Relaxed structures: Fm-3m SrO(100) on C2/c Bi2Se3O10(100)

9 cells of SrO(100) on 2 of Bi2Se3O10(100), with [01-1] along [011]; the film is strained by +4.0% and −4.0% in the plane and +0.4% along its normal. The learned potential PET-MAD placed the film on the substrate, for up to three pairs of terminations. DFT then relaxed up to 6 Å on each side of the interface, with the rest of the substrate held and the rest of the film rigid, and the same atoms of each slab alone.

The interface (24 Bi, 183 O, 36 Se and 63 Sr atoms), relaxed in r2SCAN+rVV10:
306
Lattice="7.4169 8.0286 0 -7.4169 8.0286 0 0 0 53.76" pbc="T T F"
O 2.731 4.581 6.532
O 2.731 12.61 6.532
O -2.591 6.294 7.055
O 4.825 6.294 7.055
Se -3.369 4.921 7.389
Se 4.048 4.921 7.389
O -2.362 3.587 7.603
O -2.362 11.616 7.603
O -1.364 9.428 8.82
O 6.053 9.428 8.82
Se 0.421 3.93 8.944
Se 0.421 11.959 8.944
Se -0.801 7.856 8.985
Se 6.616 7.856 8.985
O -3.834 4.991 9.068
O 3.583 4.991 9.068
O 0.79 5.569 9.2
O 0.79 13.597 9.2
O 1.563 3.025 9.825
Bi -2.772 10.926 9.784
Bi 4.644 10.926 9.784
O 1.562 11.053 9.825
Bi -4.884 6.809 9.887
Bi 2.533 6.809 9.887
O -1.971 7.113 9.996
O 5.446 7.113 9.996
O -0.86 3.883 10.159
O -6.937 8.057 10.19
O 0.48 8.057 10.19
O -0.86 11.911 10.159
O -4.54 8.808 11.453
O 2.877 8.808 11.453
O -2.9 4.747 11.632
O -2.9 12.776 11.632
O 2.052 5.735 11.676
O -2.019 9.657 11.701
O 5.398 9.657 11.701
O 2.052 13.764 11.676
Bi 0.954 1.98 11.772
Bi -1.128 6.097 11.838
Bi 0.954 10.009 11.772
Bi -1.128 14.125 11.838
O 2.705 3.248 12.452
O 2.705 11.277 12.452
O -2.827 7.267 12.641
O 4.59 7.267 12.641
Se -3.213 8.935 12.641
Se 4.204 8.935 12.641
Se -4.264 4.854 12.69
Se 3.153 4.854 12.69
O 0.087 3.872 13.11
O -0.088 7.886 13.11
O 0.087 11.901 13.11
O -0.088 15.915 13.11
O -1.726 5.327 14.223
O -5.691 9.341 14.223
O 1.726 9.341 14.223
O -1.726 13.355 14.223
Se -0.836 3.958 14.482
Se -6.581 7.972 14.482
Se 0.836 7.972 14.482
Se -0.836 11.986 14.482
O -1.726 2.588 14.741
O -5.691 6.603 14.741
O 1.726 6.603 14.741
O -1.726 10.617 14.741
O 0.087 4.043 15.855
O -0.088 8.057 15.855
O 7.329 8.057 15.855
O 0.087 12.072 15.855
O 2.772 4.617 16.327
Se -3.155 6.973 16.271
Se 4.262 6.973 16.271
O -2.772 8.631 16.327
O 4.645 8.632 16.327
Se -4.262 10.987 16.271
Se 3.155 10.987 16.271
O 2.772 12.646 16.327
Bi -1.08 1.843 17.136
Bi 1.079 5.857 17.136
Bi -1.08 9.871 17.136
Bi 1.08 13.886 17.136
O 1.956 2.198 17.231
O -1.956 6.212 17.231
O 5.461 6.212 17.231
O 1.956 10.227 17.231
O -4.435 7.047 17.485
O 2.982 7.047 17.485
O -2.982 11.062 17.485
O 4.435 11.062 17.485
O -0.726 3.907 18.746
O -6.691 7.921 18.746
O 0.726 7.921 18.746
O -0.726 11.935 18.746
O 1.752 4.742 19
O -1.752 8.756 19
O 5.665 8.756 19
O 1.752 12.771 19
Bi -2.629 5.097 19.096
Bi -4.788 9.112 19.096
Bi 2.629 9.112 19.096
Bi -2.629 13.126 19.096
O 0.937 2.323 19.904
O -0.937 6.337 19.904
O 0.937 10.351 19.904
O -0.937 14.366 19.904
Se 0.554 3.981 19.96
Se -0.554 7.996 19.96
Se 6.863 7.996 19.96
Se 0.554 12.01 19.96
O -3.621 6.911 20.377
O 3.796 6.911 20.377
O -3.796 10.925 20.377
O 3.621 10.925 20.377
O -1.983 4.352 21.49
O -5.434 8.366 21.49
O 1.982 8.366 21.49
O -1.983 12.38 21.49
Se -4.545 6.997 21.749
Se 2.872 6.997 21.749
Se -2.872 11.011 21.749
Se 4.545 11.011 21.749
O 1.982 5.627 22.008
O -1.983 9.642 22.008
O 5.434 9.642 22.008
O 1.982 13.656 22.008
O -3.621 7.082 23.122
O 3.796 7.082 23.122
O -3.796 11.097 23.122
O 3.621 11.097 23.122
Se 0.701 2.139 23.483
O 6.564 7.709 23.546
Se -0.412 14.094 23.546
Se -0.458 6.09 23.57
O -0.894 7.745 23.593
Se 0.537 10.164 23.578
O 0.996 3.777 23.917
O 0.991 11.745 23.919
O -0.798 2.245 24.406
Bi 2.769 5.033 24.449
Bi 4.87 8.895 24.36
O -1.681 13.342 24.434
Bi -4.592 5.031 24.504
O -1.639 5.327 24.472
Bi -2.592 8.798 24.496
O -5.733 9.302 24.527
O 1.618 9.231 24.561
O -0.852 10.259 24.62
O 0.869 6.242 24.78
O 0.817 14.173 24.798
O -2.705 2.946 25.995
O -3.899 6.862 25.972
O 3.176 6.944 26.058
O -2.823 11.056 26.095
Bi -0.625 3.781 26.163
O 5.663 7.769 26.219
Bi -0.948 12.186 26.209
O -1.575 7.903 26.345
Bi 1.161 8.247 26.394
O 2.2 3.982 26.468
O 2.394 12.033 26.461
Bi -6.392 8.381 26.577
O -0.094 1.965 27.062
O 2.961 9.438 27.083
O 0.234 10.244 27.086
Se 4.469 7.09 27.237
O -4.521 9.482 27.199
Se -2.737 6.968 27.258
Se 3.512 11.044 27.274
Se -4.069 11.108 27.339
O -2.064 5.452 27.437
O 4.983 5.486 27.357
Se 0.174 10.473 28.779
O -6.748 7.837 28.894
O -1.174 11.416 28.893
O 1.553 11.242 29.194
O 0.064 8.929 29.297
O 5.661 9.034 29.315
O 0.644 2.424 29.642
Se -0.171 1.014 29.69
O -0.075 0.563 31.329
Sr -2.481 11.409 31.632
Sr -0.012 13.881 31.6
Sr -2.541 6.08 31.736
Sr 4.749 8.738 31.746
Sr -4.867 8.785 31.712
Sr 2.444 11.369 31.667
Sr -0.016 3.669 31.757
O -4.993 6.149 31.824
Sr 2.471 6.08 31.779
O 4.941 6.105 31.815
Sr -0.041 8.679 31.793
O -2.488 3.414 31.857
O 2.484 3.456 31.884
O -0.033 6.094 31.878
O -2.531 8.749 31.85
O 2.422 8.723 31.904
O -0.03 11.396 31.871
O -5.017 8.765 34.226
O -0.03 14.165 34.236
O -0.028 3.342 34.286
Sr -2.512 3.409 34.304
Sr 2.458 3.411 34.31
Sr 4.933 6.048 34.286
Sr -4.991 6.06 34.28
O -2.507 6.086 34.282
O 2.442 6.085 34.298
Sr -2.514 8.77 34.324
O 4.942 8.754 34.274
O -2.492 11.423 34.297
Sr -0.031 11.401 34.314
O 2.437 11.424 34.302
Sr -0.039 0.718 34.375
Sr -0.037 6.113 34.355
O -0.042 8.734 34.359
Sr 2.435 8.763 34.353
O -0.033 0.725 36.891
O -2.505 3.401 36.891
Sr -0.033 3.401 36.891
O 2.439 3.401 36.891
O -4.978 6.078 36.891
Sr -2.505 6.078 36.891
O -0.033 6.078 36.891
Sr 2.439 6.078 36.891
O 4.912 6.078 36.891
Sr -4.978 8.754 36.891
O -2.505 8.754 36.891
Sr -0.033 8.754 36.891
O 2.439 8.754 36.891
Sr 4.912 8.754 36.891
Sr -2.505 11.43 36.891
O -0.033 11.43 36.891
Sr 2.439 11.43 36.891
Sr -0.033 14.106 36.891
Sr -0.033 0.725 39.475
Sr -2.505 3.401 39.475
O -0.033 3.401 39.475
Sr 2.439 3.401 39.475
Sr -4.978 6.078 39.475
O -2.505 6.078 39.475
Sr -0.033 6.078 39.475
O 2.439 6.078 39.475
Sr 4.912 6.078 39.475
O -4.978 8.754 39.475
Sr -2.505 8.754 39.475
O -0.033 8.754 39.475
Sr 2.439 8.754 39.475
O 4.912 8.754 39.475
O -2.505 11.43 39.475
Sr -0.033 11.43 39.475
O 2.439 11.43 39.475
O -0.033 14.106 39.475
O -0.033 0.725 42.059
O -2.505 3.401 42.059
Sr -0.033 3.401 42.059
O 2.439 3.401 42.059
O -4.978 6.078 42.059
Sr -2.505 6.078 42.059
O -0.033 6.078 42.059
Sr 2.439 6.078 42.059
O 4.912 6.078 42.059
Sr -4.978 8.754 42.059
O -2.505 8.754 42.059
Sr -0.033 8.754 42.059
O 2.439 8.754 42.059
Sr 4.912 8.754 42.059
Sr -2.505 11.43 42.059
O -0.033 11.43 42.059
Sr 2.439 11.43 42.059
Sr -0.033 14.106 42.059
Sr -0.034 0.729 44.644
Sr -2.506 3.405 44.644
O -0.034 3.396 44.644
Sr 2.438 3.405 44.644
Sr -4.979 6.081 44.644
O -2.506 6.072 44.644
Sr -0.034 6.081 44.644
O 2.438 6.072 44.644
Sr 4.91 6.081 44.644
O -4.979 8.748 44.644
O -0.034 8.748 44.644
O 4.91 8.748 44.644
Sr -2.506 8.758 44.644
Sr 2.438 8.758 44.644
O -2.506 11.425 44.644
Sr -0.034 11.434 44.644
O 2.438 11.425 44.644
O -0.034 14.101 44.644
O -0.034 0.713 47.127
O -2.507 3.389 47.127
O 2.438 3.389 47.127
O -4.979 6.066 47.127
O -0.034 6.066 47.127
O 4.91 6.066 47.127
O -2.507 8.742 47.127
O 2.438 8.742 47.127
O -0.034 11.418 47.127
Sr -0.034 3.4 47.201
Sr -2.506 6.076 47.201
Sr 2.438 6.076 47.201
Sr -4.979 8.753 47.201
Sr -0.034 8.753 47.201
Sr 4.91 8.753 47.201
Sr -2.507 11.429 47.201
Sr 2.438 11.429 47.201
Sr -0.034 14.105 47.201

The strained slab of Fm-3m SrO(100) alone (63 O and 63 Sr atoms), relaxed in r2SCAN+rVV10:
126
Lattice="7.4169 8.0286 0 -7.4169 8.0286 0 0 0 28.8" pbc="T T F"
Sr -0.051 3.444 6.693
Sr -2.523 6.12 6.693
Sr 2.421 6.121 6.693
Sr -4.995 8.797 6.693
Sr -0.051 8.797 6.693
Sr 4.894 8.796 6.693
Sr -2.523 11.473 6.693
Sr 2.421 11.473 6.693
Sr -0.051 14.149 6.693
O -0.051 0.738 6.755
O -2.523 3.415 6.755
O 2.422 3.415 6.755
O -4.995 6.091 6.755
O -0.051 6.09 6.755
O 4.894 6.091 6.755
O -2.523 8.767 6.755
O 2.422 8.767 6.755
O -0.051 11.443 6.755
Sr -0.051 0.761 9.242
Sr -2.523 3.437 9.242
O -0.051 3.435 9.216
Sr 2.422 3.437 9.242
Sr -4.995 6.113 9.242
O -2.523 6.111 9.216
Sr -0.051 6.113 9.242
O 2.422 6.112 9.216
Sr 4.894 6.113 9.242
O -4.995 8.788 9.216
Sr -2.523 8.79 9.242
O -0.051 8.788 9.216
Sr 2.422 8.789 9.242
O 4.894 8.788 9.216
O -2.523 11.464 9.216
Sr -0.051 11.466 9.242
O 2.422 11.464 9.216
O -0.051 14.14 9.216
O -0.05 0.761 11.816
O -2.522 3.437 11.816
Sr -0.05 3.437 11.816
O 2.422 3.437 11.816
O -4.995 6.113 11.816
Sr -2.522 6.113 11.816
O -0.05 6.113 11.816
Sr 2.422 6.113 11.816
O 4.895 6.113 11.816
Sr -4.995 8.789 11.816
O -2.522 8.789 11.816
Sr -0.05 8.789 11.816
O 2.422 8.789 11.816
Sr 4.895 8.789 11.816
Sr -2.522 11.466 11.816
O -0.05 11.466 11.816
Sr 2.422 11.466 11.816
Sr -0.05 14.142 11.816
Sr -0.05 0.761 14.401
Sr -2.522 3.437 14.401
O -0.05 3.437 14.401
Sr 2.422 3.437 14.401
Sr -4.995 6.113 14.401
O -2.522 6.113 14.401
Sr -0.05 6.113 14.401
O 2.422 6.113 14.401
Sr 4.895 6.113 14.401
O -4.995 8.789 14.401
Sr -2.522 8.789 14.401
O -0.05 8.789 14.401
Sr 2.422 8.789 14.401
O 4.895 8.789 14.401
O -2.522 11.466 14.401
Sr -0.05 11.466 14.401
O 2.422 11.466 14.401
O -0.05 14.142 14.401
O -0.05 0.761 16.985
O -2.522 3.437 16.985
Sr -0.05 3.437 16.985
O 2.422 3.437 16.985
O -4.995 6.113 16.985
Sr -2.522 6.113 16.985
O -0.05 6.113 16.985
Sr 2.422 6.113 16.985
O 4.895 6.113 16.985
Sr -4.995 8.789 16.985
O -2.522 8.789 16.985
Sr -0.05 8.789 16.985
O 2.422 8.789 16.985
Sr 4.895 8.789 16.985
Sr -2.522 11.466 16.985
O -0.05 11.466 16.985
Sr 2.422 11.466 16.985
Sr -0.05 14.142 16.985
Sr -0.051 0.764 19.569
Sr -2.523 3.441 19.569
O -0.051 3.432 19.569
Sr 2.421 3.441 19.569
Sr -4.996 6.117 19.569
O -2.523 6.108 19.569
Sr -0.051 6.117 19.569
O 2.421 6.108 19.569
Sr 4.894 6.117 19.569
O -4.996 8.784 19.569
Sr -2.523 8.793 19.569
O -0.051 8.784 19.569
Sr 2.421 8.793 19.569
O 4.893 8.784 19.569
O -2.523 11.46 19.569
Sr -0.051 11.469 19.569
O 2.421 11.46 19.569
O -0.051 14.136 19.569
O -0.051 0.749 22.053
O -2.524 3.425 22.053
Sr -0.051 3.436 22.126
O 2.421 3.425 22.053
O -4.996 6.101 22.053
Sr -2.524 6.112 22.126
O -0.051 6.101 22.053
Sr 2.421 6.112 22.126
O 4.893 6.101 22.053
Sr -4.996 8.788 22.126
O -2.524 8.777 22.053
Sr -0.051 8.788 22.126
O 2.421 8.777 22.053
Sr 4.893 8.788 22.126
Sr -2.524 11.464 22.126
O -0.051 11.454 22.053
Sr 2.421 11.464 22.126
Sr -0.051 14.14 22.126
